Relaxed surfaces of Li2O5Ni4 (P63mc)

Miller indices refer to the conventional cell with roughly a = 3.0 Å, c = 24.7 Å. A slab's termination, or an adsorbate's site, needn't be the most stable one. Unless it was free, the lattice is the bulk crystal's, which may come from another functional.

A (0001) slab (4 Li, 8 Ni and 10 O atoms), relaxed in r2SCAN+rVV10+U with the first 13 atoms held:
22
Lattice="2.9921 0 0 -1.4961 2.5913 0 0 0 37.2467" pbc="T T F"
O 1.496 0.864 12.411
Ni 0 1.728 13.603
O 0 0 14.783
Ni 1.496 0.864 15.982
O 0 1.728 17.185
Li 0 0 17.842
Li 1.496 0.864 19.405
O 0 0 20.014
Ni 0 1.728 21.226
O 1.496 0.864 22.414
Ni 0 0 23.606
O 0 1.728 24.786
Ni 1.496 0.864 25.978
Li 0 1.728 6.999
O 0 0 7.637
Ni 1.496 0.864 8.84
O 0 1.728 10.037
Ni 0 0 11.224
O 0 0 27.164
Ni 0 1.728 28.36
O 1.496 0.864 29.563
Li 0 0 30.201

A (10-14) slab (20 Li, 40 Ni and 50 O atoms, net moment 1.9 μB), relaxed in r2SCAN+rVV10+U with the first 66 atoms held:
110
Lattice="2.9921 0 0 0 26.8321 0 0 0 29.8954" pbc="T T F"
O 1.496 2.041 11.592
Ni 1.496 11.506 11.81
Ni 0 0.618 11.933
Li 0 9.492 11.903
Ni 0 14.035 11.933
Li 1.496 7.717 12.096
Ni 1.496 16.556 12.052
Li 1.496 21.133 12.096
Ni 0 19.084 12.174
O 1.496 26.017 12.269
O 0 6.777 12.639
Ni 0 24.589 12.607
O 1.496 9.721 12.935
O 1.496 23.137 12.935
Ni 1.496 5.334 12.971
O 0 12.268 13.066
O 1.496 14.789 13.185
O 0 3.895 13.305
O 0 17.311 13.305
O 1.496 19.86 13.436
Li 0 22.241 13.497
Ni 1.496 2.473 13.646
O 0 1.04 13.982
Ni 0 10.505 14.2
Li 1.496 8.491 14.293
Ni 1.496 13.034 14.323
Ni 1.496 26.45 14.323
Ni 0 15.555 14.442
Li 0 6.716 14.486
Li 0 20.132 14.486
Ni 1.496 18.083 14.565
O 0 25.016 14.659
O 1.496 5.776 15.029
Ni 1.496 23.588 14.997
O 0 8.72 15.325
O 0 22.136 15.325
Ni 0 4.333 15.361
O 1.496 11.267 15.456
O 0 13.788 15.575
O 1.496 2.894 15.695
O 1.496 16.31 15.695
O 0 18.859 15.826
Li 1.496 21.24 15.887
Ni 0 1.472 16.036
O 1.496 0.039 16.372
Ni 1.496 9.504 16.59
Li 0 7.49 16.683
Ni 0 12.033 16.713
Ni 0 25.449 16.713
Ni 1.496 14.554 16.833
Li 1.496 5.715 16.877
Li 1.496 19.131 16.877
Ni 0 17.082 16.955
O 1.496 24.015 17.049
O 0 4.775 17.419
Ni 0 22.587 17.387
O 1.496 7.719 17.716
O 1.496 21.135 17.716
Ni 1.496 3.332 17.751
O 0 10.266 17.846
O 1.496 12.787 17.965
O 0 1.893 18.085
O 0 15.309 18.085
O 1.496 17.858 18.216
Li 0 20.239 18.277
Ni 1.496 0.471 18.426
Li 1.496 9.101 6.948
Li 0 11.677 7.063
Ni 1.496 13.761 7.283
O 0 8.537 7.72
O 1.496 11.877 8.073
Ni 1.496 7.118 8.286
O 0 14.402 8.451
O 0 5.785 8.595
Ni 1.496 4.353 8.965
O 0 3.003 9.25
Li 1.496 10.512 9.38
Ni 0 12.556 9.438
Ni 1.496 1.567 9.601
Li 0 8.672 9.621
Ni 1.496 15.096 9.675
O 0 0.22 9.906
O 1.496 7.785 10.227
Ni 1.496 25.611 10.261
O 0 10.752 10.484
Ni 0 6.294 10.614
O 0 24.302 10.553
O 1.496 13.288 10.687
Li 1.496 23.175 10.77
O 1.496 4.895 10.938
O 0 15.811 10.87
O 0 20.57 11.189
Ni 0 3.438 11.282
O 0 25.882 18.757
Ni 1.496 10.957 19.038
Ni 1.496 24.518 19.031
Ni 0 13.482 19.162
Ni 1.496 16.082 19.317
Li 0 18.181 19.411
O 0 23.079 19.398
Ni 1.496 21.729 19.678
O 0 11.742 20.234
O 0 20.295 20.199
O 1.496 14.347 20.339
O 0 16.762 20.76
Li 1.496 19.786 21.046
Ni 1.496 12.475 21.497
Ni 0 14.797 21.607
Li 1.496 16.919 21.743
O 0 13.246 22.521

A (10-13) slab (20 Li, 40 Ni and 50 O atoms, net moment 2 μB), relaxed in r2SCAN+rVV10+U with the first 65 atoms held:
110
Lattice="2.9921 0 0 1.4961 25.9415 0 0 0 29.8465" pbc="T T F"
Li 1.496 22.118 11.372
Ni 2.992 20.084 11.639
Ni 2.992 25.605 11.562
O 1.496 5.841 11.692
Ni 1.496 17.556 11.75
Ni 2.992 15.034 11.863
Ni 1.496 12.505 11.974
O 1.496 24.19 12.023
Ni 2.992 4.456 12.162
Li 2.992 10.508 12.253
O 1.496 3.06 12.629
Li 1.496 8.759 12.608
Li 2.992 23.35 12.665
O 1.496 20.973 12.823
O 2.992 18.423 12.928
O 1.496 15.901 13.041
Ni 2.992 1.675 13.099
O 2.992 7.873 13.235
O 2.992 13.379 13.154
O 1.496 10.831 13.259
O 1.496 0.279 13.566
Ni 1.496 6.466 13.699
Li 2.992 21.341 13.844
Ni 1.496 24.829 14.034
Ni 1.496 19.308 14.111
O 2.992 5.064 14.164
Ni 2.992 16.78 14.222
Ni 1.496 14.258 14.335
Ni 2.992 11.729 14.447
O 2.992 23.413 14.495
Ni 1.496 3.679 14.634
Li 1.496 9.732 14.725
O 2.992 2.283 15.101
Li 2.992 7.982 15.08
Li 1.496 22.573 15.137
O 2.992 20.196 15.296
O 1.496 17.647 15.4
O 2.992 15.125 15.513
Ni 1.496 0.899 15.572
O 1.496 12.603 15.626
O 1.496 7.096 15.708
O 2.992 10.054 15.731
O 1.496 25.444 16.038
Ni 2.992 5.69 16.171
Li 1.496 20.565 16.317
Ni 2.992 24.052 16.507
O 1.496 4.288 16.636
Ni 2.992 18.531 16.583
Ni 1.496 16.003 16.694
Ni 2.992 13.481 16.808
Ni 1.496 10.952 16.919
O 1.496 22.637 16.967
Ni 2.992 2.903 17.106
Li 2.992 8.955 17.197
O 1.496 1.507 17.573
Li 1.496 7.206 17.553
Li 2.992 21.797 17.609
O 1.496 19.42 17.768
O 2.992 16.87 17.872
Ni 2.992 0.122 18.044
O 1.496 14.348 17.985
O 2.992 11.826 18.099
O 2.992 6.32 18.18
O 1.496 9.278 18.204
O 2.992 24.667 18.511
Li 2.992 12.291 7.194
Ni 1.496 14.358 7.246
Li 1.496 9.712 7.38
O 2.992 9.157 8.179
O 1.496 12.534 8.203
O 2.992 15.082 8.366
Ni 1.496 7.816 8.853
O 2.992 6.498 9.291
Ni 2.992 13.336 9.506
Ni 1.496 15.885 9.519
Li 1.496 11.318 9.641
Ni 1.496 5.123 9.777
Li 2.992 9.495 10.056
O 2.992 3.779 10.203
O 2.992 21.387 10.479
O 2.992 16.702 10.645
Ni 1.496 2.402 10.692
O 1.496 8.64 10.737
O 2.992 11.623 10.717
O 1.496 14.17 10.69
O 2.992 1.044 11.124
Ni 2.992 7.217 11.25
Ni 1.497 5.007 18.592
Li 2.992 19.781 18.841
Ni 1.496 17.756 19.041
Ni 1.496 23.304 18.958
O 2.992 3.529 19.069
Ni 2.992 15.16 19.118
Ni 1.493 12.632 19.226
Ni 1.496 2.222 19.497
O 2.992 21.857 19.487
O 2.992 0.776 20.003
O 1.496 16.146 20.214
Li 1.496 21.087 20.206
O 2.991 13.545 20.356
O 2.992 18.623 20.385
Ni 2.992 25.41 20.424
O 1.496 23.981 20.928
Ni 2.992 16.781 21.419
Li 1.496 19.092 21.362
Ni 2.992 22.688 21.37
Ni 1.495 14.427 21.53
O 1.496 21.286 22.08
O 2.991 15.305 22.47
Li 2.992 20.887 22.983

A (10-17) slab (20 Li, 40 Ni and 50 O atoms, net moment 0.2 μB), relaxed in r2SCAN+rVV10+U with the first 40 atoms held:
110
Lattice="2.9921 0 0 1.4961 30.6846 0 0 0 23.8314" pbc="T T F"
Li 2.992 19.355 10.249
O 1.496 6.531 10.488
Ni 2.992 10.96 10.521
O 1.496 15.357 10.531
O 2.992 8.977 11.21
Ni 1.496 13.383 11.227
Li 2.992 3.247 11.294
O 2.992 17.804 11.254
Li 1.496 5.018 11.521
O 2.992 21.107 11.533
Ni 2.992 0.726 11.588
O 1.496 2.206 11.602
Ni 1.496 22.596 11.553
O 2.992 24.064 11.558
Ni 1.496 25.536 11.566
O 2.992 26.998 11.567
Ni 1.496 28.47 11.575
O 2.992 29.933 11.576
Ni 2.992 6.998 11.902
O 1.496 11.401 11.916
Ni 2.992 15.813 11.936
Li 1.496 20.105 11.87
Li 1.496 17.824 12.339
O 2.992 4.999 12.578
Ni 1.496 9.428 12.611
O 2.992 13.825 12.621
O 1.496 7.445 13.3
Ni 2.992 11.852 13.317
O 1.496 16.272 13.344
Li 1.496 1.715 13.384
Li 2.992 3.486 13.611
O 1.496 19.575 13.623
Ni 2.992 21.064 13.643
O 1.496 22.532 13.648
O 2.992 0.675 13.692
Ni 2.992 24.004 13.656
O 1.496 25.467 13.657
Ni 2.992 26.939 13.665
O 1.496 28.401 13.666
Ni 2.992 29.878 13.678
Li 2.992 5.652 6.311
Li 1.496 23.197 7.119
O 1.496 5.227 7.18
O 2.992 11.76 7.183
Ni 1.496 16.203 7.324
O 2.992 20.895 7.279
O 2.992 24.366 7.33
O 1.496 2.257 7.425
Ni 1.496 25.699 7.416
O 2.992 27.193 7.428
O 2.992 30.055 7.431
Ni 2.992 0.727 7.465
Ni 2.992 3.587 7.468
Ni 1.496 28.553 7.456
Li 1.496 7.353 7.584
Ni 2.992 10.072 7.85
Ni 2.992 19.178 7.838
O 1.496 14.463 7.89
Li 1.496 21.174 8.108
Ni 1.496 12.451 8.234
O 2.992 17.082 8.178
O 2.992 8.059 8.322
Li 1.496 4.804 9.107
O 1.496 10.393 9.19
Ni 2.992 14.761 9.177
O 1.496 19.228 9.201
Li 2.992 6.566 9.449
O 1.496 22.682 9.437
Ni 2.992 24.116 9.371
O 2.992 0.813 9.493
Ni 1.496 2.231 9.53
O 2.992 3.798 9.475
O 1.496 25.625 9.496
Ni 2.992 27.047 9.489
O 1.496 28.56 9.505
Ni 2.992 29.973 9.514
Li 2.992 21.694 9.717
Ni 1.496 8.524 9.836
O 2.992 12.885 9.869
Ni 1.496 17.342 9.853
Ni 1.496 5.413 14.013
O 2.992 9.898 13.978
Ni 1.496 14.312 13.999
Li 2.992 18.573 14.049
O 1.496 3.488 14.616
O 1.496 12.409 14.637
Li 2.992 16.31 14.579
Ni 2.992 8.001 14.654
Li 1.496 1.053 15.608
O 2.992 5.627 15.631
Ni 1.496 10.268 15.584
O 2.992 14.669 15.575
Ni 1.496 19.734 15.69
O 2.992 21.101 15.719
Ni 1.496 22.592 15.69
O 2.992 23.977 15.734
Ni 1.496 25.459 15.7
O 2.992 26.851 15.72
Ni 1.496 28.333 15.712
O 1.496 8.262 15.944
O 2.992 18.219 15.896
O 2.992 29.696 15.913
Ni 2.992 3.348 15.962
Ni 2.992 12.595 15.974
Ni 1.496 6.511 16.485
O 2.992 1.684 16.596
Li 1.496 14.604 16.561
Li 1.496 17.526 16.588
O 2.992 10.943 16.656
Li 1.496 30.553 16.828

A (10-14) slab (20 Li, 40 Ni and 50 O atoms, net moment 0.5 μB), relaxed in r2SCAN+rVV10+U with the first 45 atoms held:
110
Lattice="2.9921 0 0 0 26.8321 0 0 0 27.697" pbc="T T F"
O 1.496 2.041 11.592
Ni 1.496 11.506 11.81
Ni 0 0.618 11.933
Li 0 9.492 11.903
Ni 0 14.035 11.933
Li 1.496 7.717 12.096
Ni 1.496 16.556 12.052
Li 1.496 21.133 12.096
Ni 0 19.084 12.174
O 1.496 26.017 12.269
O 0 6.777 12.639
Ni 0 24.589 12.607
O 1.496 9.721 12.935
O 1.496 23.137 12.935
Ni 1.496 5.334 12.971
O 0 12.268 13.066
O 1.496 14.789 13.185
O 0 3.895 13.305
O 0 17.311 13.305
O 1.496 19.86 13.436
Li 0 22.241 13.497
Ni 1.496 2.473 13.646
O 0 1.04 13.982
Ni 0 10.505 14.2
Li 1.496 8.491 14.293
Ni 1.496 13.034 14.323
Ni 1.496 26.45 14.323
Ni 0 15.555 14.442
Li 0 6.716 14.486
Li 0 20.132 14.486
Ni 1.496 18.083 14.565
O 0 25.016 14.659
O 1.496 5.776 15.029
Ni 1.496 23.588 14.997
O 0 8.72 15.325
O 0 22.136 15.325
Ni 0 4.333 15.361
O 1.496 11.267 15.456
O 0 13.788 15.575
O 1.496 2.894 15.695
O 1.496 16.31 15.695
O 0 18.859 15.826
Li 1.496 21.24 15.887
Ni 0 1.472 16.036
O 1.496 0.039 16.372
Li 1.496 9.141 6.98
Li 0 11.609 7.068
Ni 1.496 13.69 7.236
O 0 8.55 7.724
O 1.496 11.824 8.052
Ni 1.496 7.133 8.279
O 0 14.331 8.385
O 0 5.794 8.587
Li 0 23.136 8.819
Ni 1.496 4.38 8.956
O 1.496 22.208 8.958
O 0 3.018 9.243
Li 1.496 10.495 9.39
Ni 0 12.529 9.432
Ni 1.496 1.612 9.595
Li 0 8.678 9.633
Ni 1.496 15.076 9.572
Ni 0 17.572 9.808
Ni 1.496 20.656 9.807
O 0 0.253 9.896
O 1.496 7.776 10.22
Ni 1.496 25.678 10.251
O 0 10.739 10.471
O 0 24.35 10.474
Ni 0 6.302 10.618
O 1.496 13.29 10.667
Li 1.496 23.209 10.712
O 0 15.794 10.78
O 1.496 4.889 10.93
O 1.496 18.261 10.861
O 0 20.715 11.084
Ni 0 3.453 11.282
Li 0 6.837 16.636
Ni 1.496 9.2 16.691
Ni 0 11.983 16.677
Ni 0 25.477 16.685
Ni 1.496 14.501 16.812
Ni 0 17.093 16.944
Li 1.496 19.122 16.93
O 1.496 24.007 17.039
Ni 0 22.612 17.361
O 0 4.678 17.54
O 1.496 7.54 17.61
Ni 1.496 3.327 17.694
O 0 10.316 17.802
O 1.496 21.118 17.762
O 1.496 12.797 17.92
O 0 15.4 17.959
O 0 1.861 18.052
Li 1.496 5.767 18.137
Ni 1.496 0.522 18.361
O 1.496 17.835 18.365
Li 0 20.279 18.408
O 0 25.898 18.718
Ni 1.496 10.956 18.933
Ni 1.496 24.553 19.008
Ni 1.496 15.871 19.209
Ni 0 13.411 19.328
Li 0 18.192 19.372
O 0 23.095 19.39
Ni 1.496 21.768 19.709
O 0 11.554 19.964
O 1.496 14.37 20.205
O 0 20.309 20.298
Li 1.496 19.84 21.158

A (10-12) slab (20 Li, 40 Ni and 50 O atoms, net moment 0.1 μB), relaxed in r2SCAN+rVV10+U with the first 75 atoms held:
110
Lattice="2.9921 0 0 0 25.2861 0 0 0 31.4404" pbc="T T F"
O 1.496 9.493 11.274
Ni 1.496 18.454 11.386
Ni 1.496 3.312 11.745
Ni 0 15.955 11.745
Ni 0 8.139 11.873
Ni 1.496 13.449 12.102
O 1.496 21.959 12.12
O 0 1.968 12.346
O 1.496 6.789 12.473
O 0 19.432 12.473
Li 0 11.489 12.575
O 1.496 16.933 12.832
Ni 1.496 0.629 12.948
Ni 0 5.457 13.076
Li 1.496 9.782 13.1
Li 0 22.426 13.1
O 0 14.434 13.191
O 1.496 11.908 13.545
O 0 24.551 13.545
Ni 1.496 20.428 13.564
O 1.496 4.113 13.677
O 0 8.962 13.81
Ni 0 17.923 13.922
Ni 0 2.781 14.281
Ni 1.496 15.424 14.281
Li 1.496 23.778 14.265
Ni 1.496 7.608 14.409
Ni 0 12.918 14.639
O 0 21.428 14.656
O 1.496 1.437 14.882
O 0 6.258 15.009
O 1.496 18.901 15.009
Li 1.496 10.958 15.111
O 0 16.402 15.368
Ni 0 0.098 15.484
Ni 1.496 4.925 15.613
Li 0 9.251 15.636
Li 1.496 21.894 15.636
O 1.496 13.903 15.727
O 0 11.377 16.081
Ni 0 19.897 16.1
O 1.496 24.02 16.081
O 0 3.582 16.214
O 1.496 8.431 16.347
Ni 1.496 17.392 16.458
Ni 1.496 2.25 16.817
Ni 0 14.893 16.817
Li 0 23.247 16.802
Ni 0 7.077 16.946
Ni 1.496 12.387 17.175
O 1.496 20.897 17.192
O 0 0.906 17.418
O 1.496 5.727 17.545
O 0 18.37 17.545
Li 0 10.427 17.647
O 1.496 15.871 17.905
Ni 1.496 24.853 18.02
Ni 0 4.394 18.149
Li 1.496 8.72 18.172
Li 0 21.363 18.172
O 0 13.372 18.264
O 1.496 10.846 18.617
Ni 1.496 19.366 18.636
O 0 23.489 18.617
O 1.496 3.051 18.75
O 0 7.9 18.883
Ni 0 16.86 18.994
Li 1.496 22.716 19.338
Ni 0 1.718 19.353
Ni 1.496 14.362 19.353
Ni 1.496 6.546 19.482
O 0 20.366 19.728
O 1.496 0.375 19.955
O 0 5.195 20.082
O 1.496 17.839 20.082
Ni 1.496 14.803 7.223
Li 0 12.759 7.348
Li 1.496 10.354 7.87
O 0 15.623 8.243
O 1.496 13.056 8.322
O 0 9.816 8.678
Ni 1.496 16.553 9.335
Ni 1.496 8.528 9.447
Ni 0 14.011 9.564
Li 1.496 12.03 9.904
O 0 7.251 9.995
O 0 17.466 10.34
Li 0 10.298 10.518
Ni 1.496 5.929 10.622
O 1.496 14.948 10.647
O 0 12.433 10.936
O 0 4.628 11.159
O 0 15.345 20.412
Ni 0 24.338 20.535
Ni 1.496 3.909 20.615
Li 1.496 20.861 20.732
Ni 0 18.846 21.146
O 0 2.546 21.249
O 1.496 22.948 21.195
Ni 1.496 16.291 21.421
Ni 1.496 1.271 21.795
Li 0 22.235 21.992
O 1.496 19.856 22.333
O 0 25.199 22.43
O 0 17.262 22.507
Ni 1.496 23.942 23.002
Li 0 20.351 23.357
Ni 1.496 18.18 23.461
O 0 22.636 23.827
Li 1.496 22.243 24.746

A (10-10) slab (16 Li, 32 Ni and 40 O atoms, net moment 0.9 μB), relaxed in r2SCAN+rVV10+U with the first 30 atoms held:
88
Lattice="2.9921 0 0 0 24.7493 0 0 0 23.5613" pbc="T T F"
O 0 1.42 10.485
Ni 0 5.011 10.485
O 0 8.564 10.485
Li 0 11.622 10.485
O 0 13.794 10.485
Ni 0 17.386 10.485
O 0 20.938 10.485
Li 0 23.997 10.485
Li 1.496 0.81 11.349
O 1.496 3.819 11.349
Ni 1.496 7.384 11.349
O 1.496 10.965 11.349
Ni 1.496 15.007 11.349
O 1.496 18.566 11.349
Ni 1.496 22.137 11.349
Ni 0 2.632 12.213
O 0 6.192 12.213
Ni 0 9.762 12.213
Li 0 13.185 12.213
O 0 16.194 12.213
Ni 0 19.758 12.213
O 0 23.34 12.213
O 1.496 1.42 13.076
Ni 1.496 5.011 13.076
O 1.496 8.564 13.076
Li 1.496 11.622 13.076
O 1.496 13.794 13.076
Ni 1.496 17.386 13.076
O 1.496 20.938 13.076
Li 1.496 23.997 13.076
Li 1.496 22.579 6.509
Li 0 14.485 6.638
O 0 16.277 7.141
O 0 23.26 7.058
O 0 6.047 7.221
Ni 0 2.682 7.272
Ni 0 9.543 7.338
Ni 0 19.763 7.318
O 1.496 1.607 7.651
Li 0 0.151 7.759
Li 1.496 11.97 7.803
O 1.496 13.847 7.786
O 1.496 20.831 7.75
Ni 1.496 5.112 7.923
Ni 1.496 17.223 7.889
O 1.496 8.591 7.981
O 0 11.007 8.624
Ni 0 7.301 8.737
Ni 0 15.015 8.745
Ni 0 22.326 8.721
O 0 3.832 8.788
O 0 18.55 8.776
Ni 1.496 2.507 9.637
Li 1.496 13.281 9.567
O 1.496 6.184 9.675
Ni 1.496 9.784 9.664
O 1.496 16.215 9.669
Ni 1.496 19.792 9.679
O 1.496 23.26 9.694
O 0 3.84 13.892
Ni 0 7.417 13.882
O 0 10.885 13.867
Ni 0 14.881 13.925
O 0 18.559 13.886
Ni 0 22.158 13.898
Li 0 0.906 13.995
Ni 1.496 2.641 14.816
O 1.496 6.176 14.786
Ni 1.496 9.952 14.84
O 1.496 16.207 14.773
Ni 1.496 19.676 14.824
O 1.496 23.382 14.937
Ni 0 17.487 15.638
O 0 20.966 15.58
Ni 0 4.848 15.672
O 0 1.472 15.775
O 0 8.457 15.811
Li 1.496 12.526 15.803
Li 0 24.345 15.758
O 0 13.982 15.91
Ni 1.496 7.388 16.243
Ni 1.496 21.917 16.224
Ni 1.496 15.056 16.289
O 1.496 18.421 16.341
O 1.496 3.903 16.42
O 1.496 10.886 16.503
Li 1.496 2.111 16.923
Li 0 10.204 17.052

A (10-15) slab (20 Li, 40 Ni and 50 O atoms, net moment 1.1 μB), relaxed in r2SCAN+rVV10+U with the first 51 atoms held:
110
Lattice="2.9921 0 0 1.4961 27.9355 0 0 0 27.604" pbc="T T F"
Ni 1.496 24.659 11.318
O 1.496 17.349 11.391
O 2.992 23.184 11.521
Li 2.992 8.476 11.621
Li 1.496 6.691 11.662
Ni 1.496 10.491 11.701
O 2.992 19.877 11.74
Ni 2.992 12.999 12.039
Li 1.496 22.244 12.004
O 2.992 5.708 12.122
Ni 1.496 4.242 12.33
Ni 1.496 15.502 12.374
O 2.992 2.78 12.539
O 1.496 8.616 12.669
Ni 2.992 18.01 12.712
Ni 1.496 1.334 12.757
Li 1.496 20.058 12.81
O 2.992 11.142 13.017
O 1.496 27.812 12.969
Ni 2.992 26.366 13.187
O 1.496 13.644 13.352
O 1.496 24.91 13.4
Ni 2.992 23.457 13.614
O 2.992 16.147 13.687
O 1.496 21.982 13.817
Li 1.496 7.275 13.917
Li 2.992 5.49 13.958
Ni 2.992 9.289 13.997
O 1.496 18.675 14.035
Ni 1.496 11.798 14.335
Li 2.992 21.042 14.3
O 1.496 4.507 14.418
Ni 2.992 3.04 14.625
Ni 2.992 14.3 14.67
O 1.496 1.578 14.835
O 2.992 7.414 14.965
Ni 1.496 16.808 15.008
Ni 2.992 0.132 15.053
Li 2.992 18.857 15.105
O 1.496 9.94 15.313
O 2.992 26.611 15.265
Ni 1.496 25.165 15.483
O 2.992 12.443 15.648
O 2.992 23.708 15.695
Ni 1.496 22.255 15.91
O 1.496 14.945 15.983
O 2.992 20.781 16.113
Li 2.992 6.073 16.213
Li 1.496 4.288 16.253
Ni 1.496 8.087 16.292
O 2.992 17.473 16.331
Li 1.496 8.507 6.651
Li 2.992 11.002 6.996
Ni 1.496 13.079 7.341
O 2.992 7.882 7.368
Ni 1.496 6.419 7.812
O 2.992 5.066 8.007
O 1.496 11.149 8.001
Ni 1.496 3.612 8.257
O 2.992 2.241 8.431
O 2.992 13.615 8.546
Ni 1.496 0.794 8.675
O 1.496 27.356 8.862
Ni 2.992 25.91 9.095
Li 1.496 9.7 9.205
Li 2.992 23.416 9.244
O 1.496 24.589 9.243
Li 2.992 7.854 9.275
Ni 2.992 11.731 9.425
O 1.496 21.075 9.573
O 1.496 6.919 9.802
Ni 1.496 14.268 9.783
Ni 2.992 5.403 10.064
Ni 2.992 16.733 10.219
O 1.496 3.983 10.266
O 2.992 9.85 10.314
Ni 1.496 19.509 10.441
Li 2.992 21.501 10.401
Ni 2.992 2.503 10.494
O 1.496 1.092 10.703
O 1.496 12.373 10.728
Ni 1.496 27.556 10.916
O 2.992 14.869 11.059
O 2.992 26.14 11.156
O 2.992 3.17 16.64
Ni 2.992 10.634 16.628
Li 1.496 19.856 16.677
Ni 1.496 1.849 16.87
Ni 1.496 13.074 16.949
O 1.496 6.313 17.013
O 2.992 0.372 17.104
Ni 2.992 15.643 17.283
Ni 2.992 26.926 17.289
O 2.992 8.87 17.533
Li 1.496 17.692 17.547
O 1.496 25.449 17.535
Ni 2.992 24.077 17.706
O 1.496 11.282 17.914
O 1.496 22.593 17.957
Ni 2.992 21.238 18.137
O 2.992 13.874 18.151
O 1.496 19.755 18.55
Ni 1.496 9.361 18.773
O 1.496 16.232 18.794
Li 2.992 19.122 19.282
Ni 2.992 11.72 19.436
Ni 1.496 14.128 19.451
Li 2.992 16.172 19.77
O 2.992 9.839 19.871
O 1.496 12.611 20.374

A (10-16) slab (20 Li, 40 Ni and 50 O atoms, net moment 0.2 μB), relaxed in r2SCAN+rVV10+U with the first 40 atoms held:
110
Lattice="2.9921 0 0 0 29.2276 0 0 0 24.8933" pbc="T T F"
O 0 28.038 10.486
Ni 0 11.965 10.59
Ni 1.496 26.579 10.59
O 0 25.11 10.687
O 0 18.845 10.831
Ni 1.496 23.645 10.787
O 1.496 7.546 10.873
O 0 22.159 10.873
Ni 1.496 14.434 11.12
Li 1.496 21.184 11.281
O 0 10.037 11.418
Ni 0 16.907 11.654
Li 0 4.328 11.912
O 1.496 12.505 11.949
Li 1.496 18.942 11.912
Li 1.496 6.111 12.012
Ni 0 8.113 12.25
O 1.496 3.312 12.294
Ni 0 1.834 12.386
O 1.496 0.36 12.479
O 0 14.973 12.479
Ni 0 28.128 12.583
O 1.496 26.659 12.68
Ni 1.496 10.587 12.784
Ni 0 25.201 12.784
O 1.496 23.732 12.881
O 1.496 17.466 13.025
Ni 0 22.267 12.981
O 0 6.167 13.068
O 1.496 20.781 13.068
Ni 0 13.055 13.314
Li 0 19.806 13.475
O 1.496 8.659 13.613
Ni 1.496 15.529 13.848
Li 1.496 2.95 14.106
O 0 11.127 14.143
Li 0 17.563 14.106
Li 0 4.732 14.206
Ni 1.496 6.734 14.444
O 0 1.933 14.488
O 0 12.64 7.236
Li 1.496 22.178 7.325
Li 0 6.773 7.386
Ni 0 19.526 7.41
Li 1.496 9.024 7.551
O 1.496 5.871 7.795
O 1.496 15.28 7.787
Ni 0 4.414 8.039
Ni 0 11.04 8.003
O 1.496 3.002 8.134
O 0 17.889 8.24
O 1.496 0.132 8.329
Ni 0 1.563 8.264
Ni 1.496 13.437 8.262
O 1.496 20.562 8.283
O 0 8.898 8.49
O 1.496 23.61 8.546
O 1.496 26.485 8.515
Ni 0 27.942 8.453
Ni 0 25.081 8.609
Ni 0 15.831 8.836
Li 0 22.633 9.115
O 1.496 11.247 9.311
Ni 1.496 18.181 9.499
Li 1.496 5.659 9.665
Li 0 20.333 9.656
Li 0 7.494 9.759
O 0 13.837 9.77
O 0 4.679 10.086
Ni 1.496 9.451 10.08
Ni 1.496 3.174 10.213
O 0 1.722 10.294
O 1.496 16.34 10.284
Ni 1.496 0.264 10.421
O 1.496 13.601 14.64
Ni 1.496 0.493 14.687
O 0 28.216 14.66
O 0 25.265 14.831
Ni 1.496 26.748 14.769
Ni 0 9.246 14.9
O 0 22.338 15.036
Ni 1.496 23.798 14.969
O 0 16.113 15.211
O 0 19.355 15.237
Ni 1.496 20.826 15.175
O 1.496 4.826 15.26
Ni 1.496 11.805 15.559
Li 1.496 18.247 15.661
O 0 7.331 15.819
Ni 0 14.29 16.023
O 1.496 9.74 16.278
Li 1.496 2.379 16.443
Ni 0 4.617 16.559
Ni 0 28.206 16.724
O 1.496 0.37 16.844
O 1.496 26.749 16.814
O 0 12.067 16.904
Ni 0 25.326 16.894
Ni 1.496 7.912 16.997
Li 1.496 16.347 17.039
O 1.496 23.882 17.017
Ni 0 22.424 17.093
O 1.496 20.981 17.208
Ni 0 19.482 17.326
O 0 3.043 17.357
O 1.496 14.521 17.364
Ni 0 10.293 17.484
O 1.496 18.265 17.499
Li 0 1.258 17.727
Li 0 13.611 18.134
